Relaxed structures from a DFT study of the aqueous equilibrium [VO(C6H5O2)(OH)(H2O)2]⁺ ⇌ [VO(C6H5O2)(OH)2] + H2O + H⁺; ligand, in any protonation state: catecholate

They can include metastable forms and fragments. Learned potentials proposed many of the starting structures.

A dissolved species (6 C, 10 H, 6 O and 1 V atoms, charge +1, singlet), relaxed in B3LYP-D4 in a continuum of water:
23
pbc="F F F"
V -0.882 -1.577 1.107
O 0.519 -0.459 1.375
C 0.85 0.608 0.626
C 1.918 1.453 0.952
C 2.197 2.54 0.12
C 1.426 2.775 -1.028
C 0.361 1.929 -1.364
C 0.084 0.854 -0.53
O -0.907 -0.069 -0.712
H 2.505 1.25 1.849
H 3.024 3.209 0.367
H 1.655 3.626 -1.673
H -0.245 2.098 -2.257
O -2.228 -0.586 1.761
O -2.338 -2.507 -0.044
O -0.663 -2.638 2.24
O 0.234 -2.631 -0.342
H -1.441 0.065 -1.512
H -2.449 0.203 1.235
H -2.049 -2.921 -0.875
H -3.145 -1.999 -0.235
H 0.991 -3.125 0.019
H 0.581 -2.099 -1.079

A dissolved species (6 C, 12 H, 7 O and 1 V atoms, charge +1, singlet), relaxed in B3LYP-D4 in a continuum of water:
26
pbc="F F F"
V -1.137 1.159 -1.428
O 0.128 -0.116 -1.424
C 0.988 -0.583 -0.485
C 2.225 0.035 -0.271
C 3.113 -0.488 0.672
C 2.76 -1.623 1.41
C 1.519 -2.237 1.21
C 0.63 -1.719 0.268
O -0.606 -2.261 0.031
H 2.476 0.92 -0.86
H 4.081 -0.006 0.829
H 3.449 -2.035 2.151
H 1.227 -3.12 1.785
O -1.671 1.092 -2.907
O -0.151 2.644 -1.481
O -2.405 -0.38 -0.703
O -2.784 2.294 -0.804
O -0.875 1.329 0.861
H -0.78 -3.012 0.623
H -3.66 2.007 -1.114
H 0.378 2.886 -0.7
H -3.063 -0.154 -0.025
H -1.884 -1.149 -0.361
H -2.845 2.396 0.162
H -1.112 0.532 1.363
H -0.001 1.588 1.197

A dissolved species (6 C, 12 H, 7 O and 1 V atoms, charge +1, singlet), relaxed in B3LYP-D4 in a continuum of water:
26
pbc="F F F"
V -2.334 1.091 -0.463
O -0.136 -1.697 0.511
C 1.101 -1.199 0.161
C 2.21 -2.02 -0.034
C 3.439 -1.464 -0.402
C 3.552 -0.082 -0.579
C 2.438 0.741 -0.387
C 1.211 0.19 -0.014
O 0.101 0.967 0.21
H 2.097 -3.098 0.108
H 4.303 -2.115 -0.55
H 4.507 0.363 -0.867
H 2.51 1.825 -0.517
O -1.886 -0.731 -1.287
O -3.917 1.01 -0.631
O -1.791 2.01 -1.662
O -2.147 2.611 0.902
O -2.191 0.016 1.437
H -0.091 -2.653 0.682
H 0.343 1.906 0.168
H -2.663 -1.281 -1.483
H -1.281 -1.28 -0.725
H -2.612 2.502 1.749
H -2.34 3.509 0.581
H -1.439 -0.612 1.456
H -2.984 -0.51 1.633

A dissolved species (6 C, 10 H, 6 O and 1 V atoms, charge +1, singlet), relaxed in B3LYP-D4 in a continuum of water:
23
pbc="F F F"
V 0.405 -2.032 -1.347
O 1.037 0.091 -0.943
C 0.415 0.856 0.014
C 0.761 2.163 0.336
C 0.036 2.825 1.336
C -1.015 2.18 1.995
C -1.358 0.862 1.667
C -0.635 0.21 0.675
O -0.859 -1.079 0.257
H 1.586 2.649 -0.19
H 0.3 3.852 1.597
H -1.576 2.702 2.773
H -2.175 0.34 2.17
O 1.643 -2.417 0.254
O -0.412 -3.404 -1.249
O 1.542 -2.211 -2.459
O -0.955 -1.096 -2.581
H 1.788 0.531 -1.376
H -1.589 -1.526 0.717
H 2.404 -1.817 0.348
H 1.213 -2.454 1.126
H -0.703 -0.212 -2.9
H -1.855 -1.012 -2.22

A dissolved species with 12 outer waters (6 C, 34 H, 18 O and 1 V atoms, charge +1, singlet), relaxed in B3LYP-D4 in a continuum of water:
59
pbc="F F F"
V -0.693 -0.979 1.727
O 0.866 -0.039 2.115
C 1.41 0.895 1.311
C 2.615 1.539 1.606
C 3.128 2.476 0.699
C 2.442 2.761 -0.489
C 1.233 2.12 -0.79
C 0.721 1.195 0.118
O -0.421 0.486 -0.027
H 3.14 1.298 2.533
H 4.068 2.984 0.923
H 2.852 3.488 -1.194
H 0.697 2.326 -1.718
O -1.907 0.149 2.357
O -2.134 -1.708 0.516
O -0.617 -2.053 2.88
O 0.424 -2.129 0.414
H -0.97 0.669 -0.864
H -2.234 0.931 1.824
H -1.916 -2.249 -0.304
H -2.856 -1.069 0.244
H 1.354 -2.331 0.732
H 0.582 -1.775 -0.497
O -1.918 0.852 -2.083
H -2.751 0.496 -1.701
H -1.575 0.165 -2.706
O 2.733 -1.557 3.533
H 3.444 -0.98 3.848
H 2.056 -0.946 3.167
O 2.58 -4.031 -1.463
H 2.736 -3.77 -0.534
H 1.938 -4.756 -1.412
O -3.07 2.157 1.05
H -3.611 2.749 1.625
H -2.659 2.72 0.349
O -1.761 -3.091 -1.699
H -2.616 -3.447 -1.985
H -1.485 -2.467 -2.413
O 3.752 -0.501 -0.786
H 4.589 -0.574 -1.271
H 3.76 0.389 -0.395
O -0.771 -1.19 -3.438
H 0.139 -1.249 -3.048
H -0.671 -1.307 -4.395
O 1.474 -1.541 -2.021
H 1.826 -2.462 -1.994
H 2.227 -0.994 -1.708
O -4.613 3.693 2.724
H -4.103 4.318 3.263
H -5.261 4.248 2.26
O 2.985 -2.545 0.974
H 3.351 -1.802 0.443
H 3.056 -2.261 1.917
O -3.92 0.038 -0.364
H -4.869 -0.154 -0.387
H -3.799 0.853 0.19
O -1.999 3.487 -1.101
H -1.877 2.664 -1.619
H -1.1 3.81 -0.937

A dissolved species with 12 outer waters (6 C, 34 H, 18 O and 1 V atoms, charge +1, singlet), relaxed in B3LYP-D4 in a continuum of water:
59
pbc="F F F"
V 0.947 0.448 0.99
O 2.127 1.791 1.419
C 2.506 2.779 0.591
C 3.435 3.762 0.954
C 3.791 4.736 0.017
C 3.233 4.723 -1.269
C 2.302 3.743 -1.639
C 1.941 2.779 -0.702
O 1.049 1.774 -0.892
H 3.865 3.747 1.957
H 4.513 5.508 0.29
H 3.522 5.486 -1.996
H 1.859 3.728 -2.637
O -0.6 1.281 1.351
O -0.099 -0.687 -0.281
O 1.113 -0.474 2.266
O 2.501 -0.486 -0.027
H 0.867 1.522 -1.862
H -1.178 1.682 0.652
H 0.23 -1.595 -0.559
H -1.106 -0.695 -0.244
H 2.678 -1.391 0.345
H 2.412 -0.621 -1.006
O -0.567 -2.903 2.178
H 0.026 -2.134 2.272
H -0.444 -3.184 1.257
O 0.789 -3.036 -1.062
H 0.042 -3.689 -1.019
H 1.442 -3.276 -0.371
O -4.117 2.581 2.037
H -5.022 2.238 2.004
H -3.604 1.916 2.568
O -2.658 2.088 -0.192
H -3.267 2.377 0.538
H -2.75 2.732 -0.909
O -2.469 0.796 3.302
H -2.763 -0.107 3.052
H -1.725 0.969 2.678
O -3.198 -2.773 -1.945
H -2.977 -2.535 -2.858
H -3.061 -1.947 -1.422
O 0.688 0.966 -3.303
H -0.238 0.751 -3.494
H 1.148 0.096 -3.196
O 2.764 -3.007 0.909
H 2.467 -3.106 1.828
H 3.628 -3.448 0.868
O -2.705 -0.667 -0.261
H -2.856 0.305 -0.297
H -2.964 -0.975 0.642
O -3.037 -1.716 2.24
H -3.734 -2.344 2.479
H -2.185 -2.223 2.263
O -1.402 -4.615 -1.009
H -2.086 -3.97 -1.326
H -1.688 -4.874 -0.12
O 2.117 -1.234 -2.617
H 1.635 -2.029 -2.289
H 2.864 -1.563 -3.14

A dissolved species with 12 outer waters (6 C, 36 H, 19 O and 1 V atoms, charge +1, singlet), relaxed in B3LYP-D4 in a continuum of water:
62
pbc="F F F"
V 0.925 0.709 -1.418
O 2.101 -0.637 -0.978
C 2.594 -1.065 0.203
C 3.827 -0.592 0.669
C 4.338 -1.031 1.896
C 3.613 -1.947 2.666
C 2.386 -2.434 2.203
C 1.873 -2.001 0.978
O 0.678 -2.458 0.493
H 4.37 0.134 0.06
H 5.302 -0.656 2.246
H 4.003 -2.292 3.626
H 1.812 -3.157 2.788
O 1.013 0.641 -2.997
O 1.914 2.131 -1.076
O -0.492 -0.829 -1.303
O -0.793 1.792 -1.351
O 0.419 0.783 0.785
H 0.016 -2.637 1.223
H -1.318 1.93 -2.195
H 1.939 2.568 -0.174
H -1.443 -0.653 -1.058
H -0.151 -1.484 -0.647
H -0.753 2.638 -0.817
H -0.444 0.484 1.152
H 1.04 0.87 1.538
O -2.25 1.972 -3.528
H -2.634 2.847 -3.695
H -3.019 1.377 -3.345
O -2.821 -3.423 -0.141
H -2.066 -3.734 -0.69
H -2.413 -3.277 0.738
O -3.954 -2.01 -4.498
H -4.29 -1.921 -5.405
H -4.41 -2.79 -4.145
O -0.568 3.985 0.125
H -1.261 4.057 0.798
H 0.272 3.853 0.626
O 1.914 3.463 1.223
H 2.075 2.813 1.939
H 2.615 4.156 1.291
O -3.053 -0.72 -0.603
H -3.579 -0.417 -1.381
H -3.125 -1.705 -0.546
O 2.144 1.263 2.906
H 1.799 1.182 3.808
H 2.901 0.654 2.858
O -1.332 -2.671 2.167
H -1.603 -1.719 2.213
H -1.288 -2.994 3.08
O 3.807 5.444 1.29
H 3.902 5.872 2.156
H 4.699 5.129 1.075
O -0.445 -4.258 -1.436
H 0.136 -3.725 -0.858
H -0.324 -3.877 -2.319
O -4.233 0.179 -2.905
H -4.206 -0.6 -3.519
H -5.153 0.485 -2.904
O -1.988 -0.061 1.781
H -2.531 -0.16 0.96
H -2.486 0.521 2.373

A dissolved species with 12 outer waters (6 C, 36 H, 19 O and 1 V atoms, charge +1, singlet), relaxed in B3LYP-D4 in a continuum of water:
62
pbc="F F F"
V 0.179 -0.351 -1.053
O 1.279 -1.786 -0.924
C 2.187 -2.147 0.014
C 3.527 -1.767 -0.112
C 4.458 -2.14 0.863
C 4.044 -2.891 1.969
C 2.706 -3.282 2.095
C 1.77 -2.917 1.123
O 0.459 -3.281 1.194
H 3.821 -1.169 -0.976
H 5.503 -1.84 0.758
H 4.764 -3.183 2.737
H 2.375 -3.877 2.95
O -0.455 -0.536 -2.508
O 1.367 0.902 -1.316
O -1.217 -1.689 -0.176
O -1.28 1.043 -0.56
O 0.5 0.049 1.122
H 0.154 -3.392 2.144
H -2.257 0.803 -0.73
H 2.093 1.194 -0.642
H -1.996 -1.386 0.353
H -0.704 -2.325 0.385
H -1.202 1.316 0.37
H -0.144 -0.267 1.801
H 1.374 0.099 1.571
O -4.433 2.931 -2.096
H -3.487 3.192 -2.215
H -4.801 3.577 -1.475
O -0.579 -3.265 3.602
H -0.873 -2.325 3.527
H 0.045 -3.283 4.344
O 2.303 4.383 0.015
H 1.812 4.175 -0.82
H 1.618 4.618 0.659
O -3.422 -0.896 1.249
H -4.079 -1.599 1.367
H -3.756 -0.326 0.516
O -3.199 -1.237 -3.068
H -2.233 -1.154 -2.953
H -3.398 -2.16 -2.848
O 1.148 3.534 -2.33
H 0.176 3.652 -2.397
H 1.239 2.581 -2.117
O -1.685 3.238 -2.396
H -1.502 2.614 -1.666
H -1.61 2.661 -3.195
O -3.759 0.507 -1.045
H -4.121 1.357 -1.403
H -3.691 -0.124 -1.806
O -1.336 -0.69 3.016
H -2.171 -0.682 2.492
H -1.452 -0.028 3.714
O 2.875 0.306 2.491
H 2.813 0.612 3.409
H 3.432 -0.491 2.513
O 3.22 1.799 0.192
H 3.177 1.397 1.087
H 2.941 2.743 0.282
O -1.334 1.421 -4.435
H -2.167 1.09 -4.805
H -1.016 0.697 -3.86

A dissolved species (6 C, 7 H, 5 O and 1 V atoms, singlet), relaxed in B3LYP-D4 in a continuum of water:
19
pbc="F F F"
V -0.841 0.534 2.413
O 1.269 -1.509 0.61
C 0.81 -0.867 -0.498
C 1.483 -0.878 -1.724
C 0.955 -0.197 -2.825
C -0.252 0.502 -2.711
C -0.931 0.519 -1.49
C -0.407 -0.162 -0.386
O -1.078 -0.169 0.797
H 2.425 -1.427 -1.803
H 1.493 -0.215 -3.776
H -0.667 1.035 -3.57
H -1.874 1.056 -1.371
O 0.443 1.445 2.385
O -0.637 -0.776 3.596
O -2.273 1.493 2.84
H 2.105 -1.962 0.415
H 0.188 -0.873 4.104
H -2.213 2.452 2.995

A dissolved species (6 C, 9 H, 6 O and 1 V atoms, singlet), relaxed in B3LYP-D4 in a continuum of water:
22
pbc="F F F"
V 1.728 0.492 -1.265
O -0.439 1.001 2.208
C -1.241 0.35 1.322
C -2.617 0.275 1.548
C -3.439 -0.391 0.633
C -2.893 -0.985 -0.511
C -1.517 -0.914 -0.743
C -0.692 -0.249 0.169
O 0.654 -0.163 0.012
H -3.032 0.744 2.444
H -4.514 -0.444 0.819
H -3.537 -1.507 -1.222
H -1.063 -1.374 -1.624
O 3.4 -0.592 0.388
O 0.727 1.081 -2.331
O 2.594 -0.761 -2.216
O 2.719 1.872 -0.714
H 0.484 0.944 1.903
H 2.925 -1.015 1.121
H 3.954 0.085 0.807
H 3.261 -1.196 -1.651
H 2.538 2.748 -1.096

A dissolved species (6 C, 9 H, 6 O and 1 V atoms, singlet), relaxed in B3LYP-D4 in a continuum of water:
22
pbc="F F F"
V 0.154 1.367 1.514
O 0.734 -0.4 1.087
C 0.759 -0.704 -0.22
C 0.974 -1.965 -0.778
C 1.016 -2.074 -2.176
C 0.848 -0.947 -2.993
C 0.629 0.322 -2.435
C 0.579 0.43 -1.046
O 0.381 1.561 -0.342
H 1.107 -2.835 -0.132
H 1.182 -3.053 -2.632
H 0.883 -1.055 -4.08
H 0.493 1.206 -3.061
O -1 2.761 1.611
O -0.548 0.52 3.29
O -1.961 0.169 1.043
O 1.426 2 2.218
H -2.731 0.652 0.706
H 0.091 -0.03 3.776
H -1.821 2.741 1.093
H -1.885 -0.614 0.475
H -1.31 -0.052 3.081

A dissolved species (6 C, 7 H, 5 O and 1 V atoms, singlet), relaxed in B3LYP-D4 in a continuum of water:
19
pbc="F F F"
V -2.159 0.003 -0.168
O -0.804 -0.317 -1.406
C 0.456 -0.081 -0.982
C 1.631 -0.404 -1.657
C 2.851 -0.054 -1.059
C 2.885 0.609 0.176
C 1.7 0.943 0.851
C 0.489 0.593 0.259
O -0.746 0.869 0.73
H 1.591 -0.922 -2.618
H 3.786 -0.305 -1.565
H 3.847 0.872 0.622
H 1.716 1.463 1.811
O -3.159 1.013 -0.861
O -2.933 0.13 1.767
O -2.909 -1.623 -0.322
H -2.268 0.15 2.477
H -2.377 -2.399 -0.069
H -3.596 -0.538 2.014

A dissolved species with 12 outer waters (6 C, 33 H, 18 O and 1 V atoms, singlet), relaxed in B3LYP-D4 in a continuum of water:
58
pbc="F F F"
V -0.517 -0.67 -1.683
O -2.733 0.142 1.962
C -3.455 -0.692 1.163
C -4.753 -1.042 1.549
C -5.514 -1.917 0.769
C -4.985 -2.452 -0.411
C -3.688 -2.117 -0.803
C -2.919 -1.249 -0.019
O -1.643 -0.939 -0.341
H -5.155 -0.612 2.469
H -6.527 -2.177 1.086
H -5.579 -3.134 -1.024
H -3.244 -2.53 -1.712
O 1.132 -0.12 2.519
O -1.247 -0.708 -3.091
O 0.719 -1.926 -1.646
O 0.238 0.891 -1.367
H -1.964 0.59 1.508
H 0.433 -0.573 3.05
H 1.814 0.151 3.152
H 1.108 -2.062 -0.719
H 0.16 1.785 -1.85
O 4.506 -1.038 -1.612
H 4.436 -1.731 -0.908
H 5.452 -0.844 -1.684
O -0.567 -3.569 1.911
H -0.804 -2.875 2.571
H -0.404 -4.37 2.432
O 3.165 3.332 0.532
H 3.384 3.05 1.432
H 3.185 2.506 -0.011
O 0.506 4.087 0.297
H 0.051 3.335 0.731
H 1.463 3.876 0.414
O -1.062 -1.401 3.558
H -1.307 -1.478 4.492
H -1.758 -0.847 3.137
O -0.593 1.586 1.199
H 0.083 1.113 1.739
H -0.34 1.353 0.279
O -2.206 2.795 -3.602
H -1.354 3.046 -3.18
H -2.546 3.621 -3.977
O 3.01 1.196 -1.164
H 3.556 0.379 -1.292
H 2.071 0.915 -1.175
O 4.145 -2.976 0.292
H 4.685 -2.864 1.088
H 3.217 -2.784 0.578
O 1.569 -2.277 0.821
H 0.859 -2.85 1.209
H 1.523 -1.45 1.358
O 0.212 3.285 -2.313
H 1.123 3.325 -2.699
H 0.288 3.689 -1.408
O 2.826 3.118 -3.121
H 2.944 2.733 -4.002
H 3 2.377 -2.488

A dissolved species with 12 outer waters (6 C, 33 H, 18 O and 1 V atoms, singlet), relaxed in B3LYP-D4 in a continuum of water:
58
pbc="F F F"
V 0.847 -0.031 -0.91
O -1.356 -0.172 2.342
C -2.168 -0.44 1.283
C -3.537 -0.175 1.403
C -4.404 -0.429 0.336
C -3.909 -0.959 -0.861
C -2.542 -1.213 -0.993
C -1.665 -0.944 0.064
O -0.329 -1.138 -0.066
H -3.91 0.226 2.349
H -5.471 -0.218 0.446
H -4.582 -1.169 -1.695
H -2.127 -1.609 -1.921
O 2.228 -1.565 0.367
O -0.214 0.885 -1.685
O 1.819 -0.66 -2.231
O 1.63 1.121 0.189
H -0.451 -0.575 2.279
H 1.907 -1.432 1.298
H 3.156 -1.282 0.37
H 2.67 -1.206 -2.123
H 1.149 1.993 0.366
O 5.626 -0.67 -0.42
H 6.146 -1.24 0.167
H 5.117 -0.076 0.188
O 4.013 -2.075 -2.14
H 4.613 -1.616 -1.499
H 3.706 -2.886 -1.679
O -3.095 -1.612 -4.621
H -3.51 -1.964 -3.82
H -2.707 -0.747 -4.339
O -2.177 2.508 -0.541
H -2.563 2.015 0.202
H -1.56 1.868 -0.957
O -4.068 2.179 -2.56
H -3.479 2.361 -1.79
H -4.662 1.478 -2.248
O 1.169 -1.046 2.769
H 1.522 -0.213 3.184
H 1.182 -1.719 3.466
O -0.557 2.326 3.204
H -1.162 2.765 3.821
H -0.996 1.487 2.932
O 4.153 0.942 1.263
H 3.235 1.003 0.904
H 4.063 0.426 2.079
O -2.041 0.847 -3.941
H -1.371 0.784 -3.234
H -2.789 1.326 -3.512
O 1.929 1.324 3.827
H 2.564 1.777 3.251
H 1.071 1.786 3.674
O 2.653 -4.064 -0.695
H 3.139 -4.62 -0.068
H 2.397 -3.261 -0.183
O 0.271 3.306 0.768
H -0.009 3.072 1.684
H -0.56 3.222 0.256

A dissolved species with 12 outer waters (6 C, 31 H, 17 O and 1 V atoms, singlet), relaxed in B3LYP-D4 in a continuum of water:
55
pbc="F F F"
V -1.676 2.233 1.393
O -0.024 -0.246 -1.456
C -0.259 0.942 -2.076
C 0.336 1.291 -3.293
C 0.092 2.544 -3.863
C -0.751 3.459 -3.223
C -1.351 3.115 -2.008
C -1.11 1.864 -1.431
O -1.676 1.51 -0.248
H 0.999 0.574 -3.782
H 0.566 2.803 -4.812
H -0.944 4.438 -3.666
H -2.012 3.81 -1.486
O -0.551 3.359 1.4
O -1.316 0.989 2.569
O -3.242 2.947 1.737
H 0.589 -0.838 -1.981
H -0.347 0.753 2.844
H -3.353 3.941 1.842
O 1.905 0.47 0.523
H 1.994 1.421 0.27
H 1.153 0.159 -0.022
O 0.582 -2.402 3.556
H 0.874 -2.918 4.322
H 0.922 -2.873 2.753
O 3.183 -1.888 -0.303
H 2.95 -0.976 -0.023
H 2.576 -2.447 0.241
O 1.84 3.142 -0.201
H 1.031 3.34 0.31
H 1.545 3.145 -1.125
O 1.275 -5.698 -0.311
H 0.715 -5.211 -0.967
H 0.715 -6.419 0.014
O -1.092 -2.312 0.098
H -1.506 -2.093 0.97
H -0.892 -1.459 -0.337
O -1.99 -1.738 2.625
H -1.919 -0.76 2.62
H -1.165 -2.027 3.073
O -3.504 5.566 2.044
H -2.993 6.05 1.375
H -4.42 5.86 1.914
O -0.201 -4.059 -1.959
H 0.473 -3.412 -2.265
H -0.677 -3.568 -1.259
O 1.285 -3.315 1.109
H 1.328 -4.238 0.764
H 0.46 -2.947 0.706
O 1.64 -2.01 -2.513
H 2.314 -1.99 -1.777
H 2.122 -1.829 -3.334
O 1.076 0.29 3.118
H 0.986 -0.67 3.329
H 1.448 0.325 2.2

A dissolved species with 12 outer waters (6 C, 31 H, 17 O and 1 V atoms, singlet), relaxed in B3LYP-D4 in a continuum of water:
55
pbc="F F F"
V -2.738 0.88 0.951
O -0.669 -0.823 -1.325
C -0.9 0.29 -2.068
C -0.013 0.735 -3.054
C -0.289 1.895 -3.785
C -1.466 2.614 -3.546
C -2.359 2.178 -2.563
C -2.078 1.027 -1.82
O -2.92 0.632 -0.822
H 0.899 0.162 -3.239
H 0.416 2.232 -4.547
H -1.688 3.517 -4.119
H -3.274 2.732 -2.342
O -1.179 1.118 1.202
O -3.292 -0.53 1.814
O -3.608 2.327 1.423
H 0.315 -0.966 -1.175
H -2.641 -1.305 1.96
H -3.094 3.197 1.393
O 0.03 3.253 -0.195
H -0.222 3.241 -1.133
H -0.387 2.452 0.181
O -1.634 -2.531 1.925
H -0.697 -2.201 1.896
H -1.823 -2.821 0.995
O 2.341 1.571 0.251
H 1.678 2.229 -0.045
H 2.077 1.357 1.18
O -2.213 -3.004 -0.696
H -1.817 -3.781 -1.119
H -1.694 -2.236 -1.031
O 4.122 -1.366 -2.061
H 4.415 -0.462 -1.783
H 4.021 -1.313 -3.024
O 1.823 -1.01 -0.608
H 2.002 -0.07 -0.358
H 2.586 -1.264 -1.183
O 1.282 0.811 2.69
H 0.392 1.086 2.402
H 1.263 -0.165 2.54
O 4.698 1.152 -1.12
H 3.906 1.353 -0.569
H 5.452 1.204 -0.512
O 1.738 -4.17 3.125
H 2.18 -4.824 2.562
H 0.808 -4.496 3.219
O 1 -1.812 1.911
H 1.366 -1.699 1.005
H 1.391 -2.638 2.286
O -2.111 4.51 1.221
H -1.343 4.213 0.684
H -2.537 5.204 0.695
O -0.932 -4.837 3.291
H -1.29 -4.027 2.851
H -1.295 -4.819 4.19
